Relaxed structures: amorphous Ga41In31Ge15Sn13 oxide

A learned potential made each cell by melting and quenching, and DFT then relaxed it at 0 K.

A cell of the glass, with its volume free (Ga16Ge6In12O64Sn5), relaxed in r2SCAN+rVV10:
103
Lattice="10.8845 0 0 0 10.8845 0 0 0 10.8845" pbc="T T T"
O 8.412 4.743 0.042
O 6.593 8.966 0.036
O 0.704 9.055 0.335
O 9.469 10.763 0.257
In 7.182 0.017 0.351
O 3.431 7.546 0.636
Sn 3.603 1.215 0.856
O 6.044 6.147 0.925
O 9.802 6.883 0.919
O 7.66 1.905 0.961
In 9.683 1.897 1.094
In 1.113 4.046 1.104
In 9.675 8.865 1.318
Sn 4.137 5.732 1.495
O 2.516 2.624 1.798
O 2.814 10.572 1.894
In 8.645 5.359 2.034
O 2.038 5.77 2.083
In 6.392 8.03 2.058
Ga 3.433 8.718 2.096
O 10.108 3.892 2.179
O 7.79 9.728 2.226
O 5.241 1.34 2.253
O 5.031 9.56 2.436
Ga 6.843 2.244 2.565
O 10.815 1.474 2.759
O 7.13 4.035 2.812
O 4.372 4.281 2.926
O 4.573 7.086 2.976
O 7.885 6.963 3.064
In 1.171 10.798 3.06
O 1.982 8.4 3.183
O 10.234 9.636 3.184
Ga 3.017 3.132 3.606
Ge 1.698 6.668 3.647
Ga 4.723 0.034 3.65
O 8.208 1.509 3.787
In 10.246 3.032 4.11
O 1.36 3.783 4.107
Ga 5.834 4.322 4.095
O 0.023 6.881 4.081
Sn 8.396 10.324 4.064
O 3.463 1.341 4.203
O 6.369 10.761 4.717
O 5.897 2.607 4.779
Ga 10.777 8.624 4.808
O 2.829 6.228 4.896
Ga 4.589 6.924 4.914
O 6.211 8.096 4.902
O 8.76 4.974 4.989
O 0.749 10.515 5.046
Sn 7.783 6.799 5.071
O 8.9 8.723 5.203
O 3.856 9.816 5.225
O 5.969 5.648 5.285
Ga 7.093 1.483 5.547
O 3.599 3.638 5.533
Ga 4.273 1.987 5.864
O 10.451 3.173 6.147
O 8.502 0.518 6.173
In 1.704 3.974 6.236
O 1.061 8.396 6.32
Sn 2.189 10.138 6.333
In 5.616 9.435 6.365
Ga 9.696 4.894 6.614
O 4.278 7.619 6.715
O 2.941 1.1 6.81
O 0.569 5.585 6.755
O 8.741 6.701 6.882
O 5.723 1.328 6.97
Ga 0.855 7.132 7.614
O 7.088 8.728 7.807
Ga 8.675 0.254 7.964
O 3.591 4.984 8.011
Ge 3.864 6.731 8.145
O 1.41 2.976 8.217
Ge 8.702 7.902 8.23
O 1.585 10.477 8.215
O 4.897 10.067 8.363
O 9.62 4.354 8.488
O 9.465 9.542 8.453
O 10.072 1.282 8.646
Ga 2.363 1.373 8.565
Ge 5.47 0.889 8.749
O 4.153 2.31 8.842
O 2.316 7.349 8.753
Ge 10.631 2.954 8.852
O 10.389 7.256 8.87
O 7.229 0.657 9.075
Ge 4.371 4.038 9.304
O 6.08 4.219 9.299
O 5.153 6.99 9.286
Ga 5.907 8.668 9.282
O 8.023 6.895 9.546
In 0.219 10.44 9.754
Ga 9.723 5.84 10.095
Ga 6.869 5.573 10.235
O 2.163 0.957 10.353
O 0.685 5.382 10.436
O 5.166 0.713 10.558
O 0.016 2.805 10.604
O 3.596 4.461 10.843
In 1.49 7.223 10.807

A cell of the glass, with its volume free (Ga16Ge6In12O64Sn5), relaxed in r2SCAN+rVV10:
103
Lattice="10.8316 0 0 0 10.8316 0 0 0 10.8316" pbc="T T T"
Ga 10.234 3.719 0.142
O 2.181 8.138 0.1
O 9.614 5.394 0.199
Ge 0.897 1.26 0.401
O 7.821 1.452 0.516
Ga 2.581 6.269 0.563
In 3.81 2.483 0.728
O 4.44 6.442 0.738
In 8.612 9.079 0.696
Ga 10.598 6.696 1.029
Ga 6.328 0.458 1.151
Ga 2.129 9.486 1.309
O 0.545 10.462 1.3
O 10.369 2.295 1.367
O 2.212 1.612 1.524
O 6.74 9.546 1.662
In 5.206 8.099 1.767
Sn 6.531 4.806 1.922
O 1.32 6.126 1.916
O 5.17 3.333 1.982
O 6.939 6.746 2.14
O 3.834 9.832 2.111
O 9.652 7.862 2.177
O 8.248 3.901 2.282
Sn 8.663 1.969 2.413
O 8.999 10.639 2.404
O 6.699 1.26 2.881
O 1.475 8.747 2.942
Sn 10.713 9.902 3.234
O 4.109 7.307 3.443
In 8.363 7.191 3.688
O 3.817 1.317 3.761
Ge 4.05 10.417 3.757
O 5.943 4.816 3.907
In 2.021 6.965 3.917
In 5.343 2.757 4.02
In 7.673 10.565 4.194
O 8.885 1.597 4.426
O 5.602 9.998 4.42
O 0.508 0.427 4.482
O 9.366 9.044 4.573
Ga 5.233 6.371 4.65
O 1.136 2.943 4.845
O 0.899 5.558 4.926
O 6.754 7.546 4.925
O 3.067 10.127 5.218
In 2.312 1.291 5.394
Ga 10.495 1.929 5.446
O 9.039 6.374 5.548
Ga 2.185 4.344 5.611
O 3.509 5.844 5.582
O 1.347 8.246 5.611
O 6.28 2.343 5.825
O 3.662 3.069 5.773
O 7.358 10.367 6.213
O 9.417 3.228 6.436
O 4.499 8.306 6.407
In 10.217 8.284 6.383
Ga 5.532 9.953 6.385
O 5.816 5.858 6.526
In 10.388 5.077 6.564
Ga 7.455 6.725 6.574
Ge 2.752 8.77 6.553
Ga 7.819 2.419 6.821
O 0.824 1.268 6.968
O 4.675 0.605 7.253
O 1.373 4.271 7.323
Ge 4.23 6.389 7.254
Sn 4.838 2.667 7.361
O 8.313 8.161 7.583
O 2.695 7.256 7.701
O 10.543 6.73 7.898
O 2.519 9.845 7.938
O 8.399 1.059 8.009
Ga 7.95 10.007 7.962
O 10.734 9.412 8.089
O 6.628 3.127 8.2
O 4.076 4.799 8.224
O 8.136 5.621 8.215
O 6.092 9.545 8.275
Ga 0.86 0.14 8.419
O 3.488 2.353 8.843
O 5.205 6.865 8.853
Sn 2.234 4.037 9.073
Ga 9.013 7.044 9.099
In 1.156 7.828 9.09
In 3.977 0.024 9.245
Ga 7.598 4.25 9.303
Ge 5.948 8.321 9.523
O 8.969 3.086 9.704
Ge 8.75 1.226 9.793
O 8.233 10.273 9.84
O 10.478 0.851 9.88
O 1.58 5.833 9.871
O 1.989 0.276 10.02
Ga 4.854 5.396 10.021
O 7.456 7.704 10.203
O 0.991 3.034 10.291
O 10.149 7.888 10.405
O 4.805 9.119 10.541
O 3.436 4.345 10.743
O 6.447 4.707 10.656
O 5.053 1.006 10.807

A cell of the glass, with its volume free (Ga16Ge5In12O62Sn5), relaxed in r2SCAN+rVV10:
100
Lattice="10.7581 0 0 0 10.7581 0 0 0 10.7581" pbc="T T T"
O 3.394 0.45 0.139
O 8.927 5.336 0.2
In 3.83 4.493 0.451
Sn 8.255 7.262 0.521
In 0.035 9.427 0.488
O 3.57 6.609 0.711
O 8.532 9.354 0.746
O 6.43 6.312 0.841
Ga 9.814 1.634 1.027
O 8.087 2.199 1.217
O 1.763 8.851 1.518
O 10.737 3.146 1.57
O 0.447 6.108 1.681
Ga 2.056 7.021 1.687
O 5.006 9.093 1.808
O 10.693 0.257 1.853
O 2.987 3.299 1.877
In 3.073 10.493 2.029
O 5.276 4.365 2.177
O 4.896 1.047 2.28
Ge 6.531 5.588 2.549
O 8.113 7.034 2.575
Ga 6.111 10.442 2.627
Ga 1.42 2.847 2.688
O 7.929 4.394 2.691
In 10.011 4.852 2.855
O 7.732 0.401 3.032
Ga 7.865 2.399 3.083
Sn 4.46 2.789 3.229
O 2.29 1.333 3.361
O 2.583 6.945 3.473
O 10.015 8.565 3.693
In 9.693 10.709 3.713
O 9.547 2.116 3.926
O 5.881 6.448 3.892
In 4.544 8.002 3.965
O 6.348 2.685 4.094
O 0.875 4.05 4.073
O 2.963 9.563 4.053
Ge 8.742 7.413 4.194
O 5.778 9.666 4.27
O 3.611 4.074 4.581
O 9.455 5.892 4.681
In 1.15 8.515 4.667
Sn 2.533 5.67 5.066
O 0.62 10.55 5.08
O 4.276 1.674 5.223
Sn 2.582 0.44 5.262
O 7.793 7.996 5.536
In 10.625 2.667 5.605
O 8.665 10.458 5.602
O 0.955 6.725 5.668
Ga 6.91 9.715 5.68
O 3.745 7.194 5.77
Sn 6.265 2.253 6.035
O 1.818 2.046 6.238
Ga 3.331 3.148 6.264
O 8.049 2.929 6.404
Ga 10.276 5.935 6.582
O 6.363 0.45 6.774
O 2.414 4.685 6.843
O 5.058 3.562 6.895
O 10.713 8.724 6.89
O 10.333 4.115 6.961
O 5.781 8.829 6.971
Ge 9.683 10.132 6.99
O 3.142 10.194 6.961
O 10.189 1.043 7.344
O 8.571 5.989 7.366
Ga 4.14 7.757 7.53
Ga 8.545 4.1 7.74
In 7.252 7.469 7.721
Ga 4.97 10.407 7.798
O 5.431 6.522 8.152
Ga 5.333 4.695 8.324
O 2.561 7.211 8.34
O 8.499 9.581 8.257
O 0.257 6.24 8.392
Ga 0.881 8.008 8.384
O 4.324 1.227 8.572
Ga 2.123 5.366 8.579
O 7.031 4.354 8.838
In 2.466 0.224 9.003
Ge 10.284 1.739 8.977
O 4.3 9.067 9.059
O 3.76 4.56 9.173
O 9.24 3.101 9.266
O 0.955 9.572 9.355
O 1.146 1.784 9.505
O 7.08 8.192 9.812
Ge 7.915 10.018 9.939
O 6.461 0.173 10.035
O 9.459 0.564 10.128
O 1.522 4.879 10.259
Ga 4.972 1.316 10.357
Ga 10.722 5.735 10.531
O 10.123 7.581 10.472
O 5.471 3.025 10.708
In 7.493 3.726 10.734
In 4.99 7.991 10.726

A cell of the glass, with its volume free (Ga15Ge6In11O61Sn5), relaxed in r2SCAN+rVV10:
98
Lattice="10.9012 0 0 0 10.9012 0 0 0 10.9012" pbc="T T T"
O 2.601 1.755 0.003
O 5.2 2.342 0.034
O 9.469 5.269 0.127
O 5.333 5.78 0.414
O 7.439 7.705 0.382
O 10.779 0.482 0.613
Sn 7.435 5.6 0.576
Ga 2.351 3.515 0.688
Ga 4.232 0.96 0.852
Sn 0.209 9.307 1.049
O 7.192 3.772 1.213
In 10.888 5.767 1.554
O 0.842 7.555 1.609
O 0.895 3.838 1.765
O 3.785 3.64 1.915
Ge 4.498 5.284 1.912
O 9.185 9.341 1.921
Ge 7.91 8.184 2.036
O 7.964 1.39 2.118
O 3.036 6.151 2.276
O 8.56 6.522 2.331
In 9.677 0.43 2.639
O 3.78 0.864 2.565
Ge 7.586 2.989 2.701
O 0.581 10.28 2.809
O 5.818 5.537 2.998
O 3.386 9.056 3.02
O 6.678 8.598 3.134
Ga 3.085 7.418 3.58
O 8.634 3.986 3.664
In 2.377 10.617 3.685
In 4.162 2.449 3.784
O 10.742 5.422 3.773
O 6.227 2.853 3.855
In 0.708 3.412 3.875
O 10.175 1.936 4.107
Ga 8.767 5.779 4.081
O 2.169 1.89 4.498
Ga 6.169 7.631 4.601
Ga 5.99 4.632 4.696
O 9.339 10.445 4.7
O 4.119 4.308 4.852
O 7.172 6.073 5.028
O 4.416 7.235 4.964
O 9.732 7.191 5.049
O 1.764 7.355 5.025
Ge 0.441 6.216 5.377
O 1.37 4.594 5.508
Ge 9.746 1.055 5.589
O 4.542 1.253 5.612
Ga 9.053 8.844 5.585
O 7.243 8.631 5.853
O 2.224 10.186 5.942
O 6.38 3.791 6.336
Ga 3.067 4.506 6.308
Sn 2.687 1.22 6.441
O 0.385 1.018 6.456
In 6.379 1.71 6.48
O 8.389 1.39 6.583
In 3.115 8.022 6.579
O 10.103 9.182 7.068
O 0.223 6.187 7.183
O 4.814 8.948 7.152
Ga 0.71 10.23 7.287
O 2.866 2.978 7.377
O 8.577 4.468 7.484
Ga 6.614 8.084 7.506
O 2.947 5.848 7.611
O 6 6.367 7.702
Ge 6.827 4.767 7.814
O 1.547 8.671 8.089
O 5.741 1.186 8.406
Sn 10.483 7.648 8.43
O 2.978 0.497 8.49
O 5.237 4.153 8.549
O 8.513 7.468 8.519
Ga 1.512 5.143 8.751
O 0.239 0.29 8.895
O 6.698 9.239 8.884
In 4.755 9.989 8.939
In 4.116 2.532 9.109
O 0.334 3.808 9.087
Sn 9.311 4.112 9.306
In 4.508 5.921 9.337
O 7.404 4.897 9.612
O 3.922 7.88 9.601
O 0.976 6.675 9.73
O 8.73 2.258 9.805
Ga 2.173 8.117 9.86
Ga 8.18 8.814 9.888
Ga 1.691 0.43 9.989
Ga 9.728 0.718 10.011
O 2.857 4.465 10.053
O 10.129 8.747 10.168
In 6.831 1.246 10.32
O 8.236 10.64 10.402
O 1.935 9.672 10.835
O 5.146 10.591 10.858

A cell of the glass, with its volume free (Ga16Ge6In12O64Sn5), relaxed in r2SCAN+rVV10:
103
Lattice="10.7299 0 0 0 10.7299 0 0 0 10.7299" pbc="T T T"
O 1.016 7.364 0.153
O 3.366 1.55 0.506
Ga 5.841 5.385 0.543
Ga 8.971 5.457 0.56
O 8.383 1.573 0.69
O 0.826 1.679 0.747
O 8.737 7.295 0.848
O 2.105 4.936 0.857
Ga 10.255 8.359 0.861
O 3.444 7.764 1.179
Ge 4.953 1.65 1.294
O 7.43 4.767 1.335
O 6.678 9.194 1.355
O 9.358 9.983 1.426
Ga 10.016 0.982 1.468
Ga 0.556 4.146 1.838
Sn 4.711 9.243 1.796
Ga 2.145 0.974 1.932
O 5.689 3.021 2.014
O 4.872 5.691 2.073
In 7.829 2.881 2.194
O 10.012 5.437 2.194
O 2.801 9.969 2.251
O 5.27 0.344 2.377
In 2.854 6.07 2.437
O 9.995 2.72 2.506
O 0.266 8.103 2.585
Ga 7.861 9.96 2.606
O 0.605 0.313 3.11
O 3.029 2.049 3.127
O 1.705 4.429 3.324
O 8.113 0.9 3.527
In 5.708 4.656 3.579
O 5.31 8.678 3.726
Sn 1.655 9.058 3.659
In 9.855 6.832 3.782
O 8.145 8.653 3.881
O 2.743 7.393 3.995
O 7.296 3.515 4.146
In 10.374 1.739 4.323
O 7.899 6.228 4.273
Ge 2.635 3.205 4.355
Ge 6.746 7.658 4.529
O 3.951 4.368 4.664
O 5.55 6.324 4.924
O 5.559 0.632 5.206
Ga 7.27 1.515 5.171
O 0.456 8.241 5.22
O 2.661 10.035 5.176
O 1.118 2.908 5.312
Ga 8.38 4.579 5.284
O 10.123 5.283 5.348
Sn 4.586 9.512 5.527
O 8.951 2.612 5.643
Ga 3.958 5.9 5.832
O 3.349 2.178 5.92
O 6.39 8.716 6
O 0.005 0.531 6.115
Ga 10.276 9.469 6.222
O 2.148 5.537 6.329
Ga 0.64 4.422 6.44
O 8.116 0.277 6.549
O 6.344 2.64 6.541
Ge 4.891 1.631 6.649
O 3.842 7.789 6.638
In 2.094 0.679 6.706
O 7.832 5.157 6.913
O 9.014 8.421 6.914
In 1.708 7.449 7.016
O 4.322 10.675 7.306
Sn 9.333 1.7 7.413
Ga 7.476 9.398 7.407
O 4.719 5.268 7.541
O 10.711 3.166 7.742
O 0.95 9.364 7.657
In 8.914 6.604 7.987
O 0.281 6.181 8.128
O 6.976 7.739 8.304
O 4.466 2.225 8.353
In 6.925 4.079 8.381
In 4.941 7.188 8.494
O 2.131 0.964 8.749
Ga 4.007 3.975 8.709
O 7.992 2.339 8.753
O 10.178 0.741 9.032
O 2.226 4.104 8.984
O 2.8 7.242 9.119
O 7.359 10.131 9.144
Ge 0.202 9.882 9.207
Ga 3.896 0.683 9.497
In 0.907 2.5 9.568
O 8.204 5.447 9.554
O 9.731 8.701 9.665
Ga 7.431 1.03 9.946
O 5.425 4.206 9.897
Sn 1.26 5.648 9.887
O 3.99 9.608 10.219
In 7.402 8.315 10.335
O 5.667 1.167 10.44
O 5.673 7.031 10.454
Ge 2.564 8.437 10.514
O 10.551 4.293 10.621
O 1.323 9.799 10.57

A cell of the glass, with its volume free (Ga16Ge6In12O64Sn5), relaxed in r2SCAN+rVV10:
103
Lattice="10.694 0 0 0 10.694 0 0 0 10.694" pbc="T T T"
Ga 2.447 2.434 0.111
O 4.386 4.752 0.074
O 0.689 6.426 0.124
O 6.713 9.828 0.177
O 4.087 10.018 0.234
Ga 5.568 8.239 0.42
Ge 10.4 1.457 0.458
O 3.824 7.491 0.763
O 6.735 6.776 0.891
O 8.71 2.161 0.988
O 0.708 2.889 1.018
Ga 5.806 5.128 1.232
O 9.038 8.471 1.16
O 1.547 8.998 1.179
O 5.635 1.385 1.306
Ga 10.531 9.511 1.609
In 0.251 4.926 1.678
O 2.302 5.269 1.711
O 2.953 2.301 1.898
O 0.074 0.666 2.11
Ga 8.125 7.17 2.082
Sn 3.393 9.007 2.091
O 9.25 5.808 2.424
O 5.384 8.893 2.394
In 7.381 1.5 2.53
O 6.637 4.025 2.617
Ga 4.325 1.371 2.721
O 4.728 5.776 2.711
Ga 1.185 2.087 2.79
Ge 2.945 5.995 3.203
O 8.142 10.296 3.164
O 3.103 10.661 3.175
O 0.056 3.563 3.392
O 10.477 8.852 3.43
In 8.621 4.229 3.541
O 2.792 7.755 3.529
O 7.365 7.488 3.734
O 5.741 0.487 3.891
Ga 5.226 4.438 3.943
O 1.139 5.995 3.922
Sn 6.487 9.293 4.063
O 4.809 2.622 4.202
O 8.158 2.384 4.302
Ge 9.474 10.01 4.348
O 1.926 1.995 4.502
O 3.332 4.821 4.512
Ga 0.948 7.784 4.489
Ga 2.286 0.215 4.889
O 10.374 0.677 4.92
In 1.349 4.089 5.044
O 8.435 5.341 5.208
Ga 7.014 6.647 5.428
Ge 5.289 1.51 5.534
O 5.667 5.345 5.483
O 1.59 9.34 5.46
O 8.495 9.262 5.554
Ga 9.297 1.974 5.716
O 5.968 8.359 5.76
O 3.917 0.351 5.893
O 0.076 7.315 6.142
O 6.776 0.9 6.176
O 10.287 3.526 6.316
Ga 3.982 5.452 6.512
O 3.58 7.268 6.536
O 2.306 4.595 6.839
Ga 9.078 5.02 6.889
O 4.71 2.472 7.098
O 7.858 6.736 7.132
In 1.761 7.988 7.22
In 9.25 8.326 7.281
O 9.016 1.232 7.364
O 1.651 1.617 7.589
In 4.875 8.602 7.567
Ga 7.273 0.572 7.908
Sn 3.555 0.966 7.854
In 0.977 3.618 8.12
O 7.959 4.205 8.145
O 5.002 5.272 8.087
O 3.021 9.728 8.076
O 10.485 5.471 8.164
In 10.687 0.501 8.382
O 0.335 9.156 8.386
O 8.123 9.688 8.446
O 5.404 10.631 8.501
In 6.848 6.069 8.898
In 5.121 3.517 9.097
O 2.476 7.349 9.126
O 5.741 7.784 9.259
O 6.839 1.724 9.436
O 8.827 7.34 9.448
O 10.116 2.325 9.465
O 2.196 4 9.75
O 4.043 1.791 9.765
Ge 10.04 6.103 9.758
Sn 8.299 3.194 9.896
In 2.157 9.344 9.945
Ga 8.393 9.231 10.229
O 1.422 0.856 10.278
Ge 5.487 0.446 10.383
O 6.723 4.353 10.361
Sn 2.794 5.935 10.499
O 9.822 10.484 10.567
O 9.424 4.728 10.661
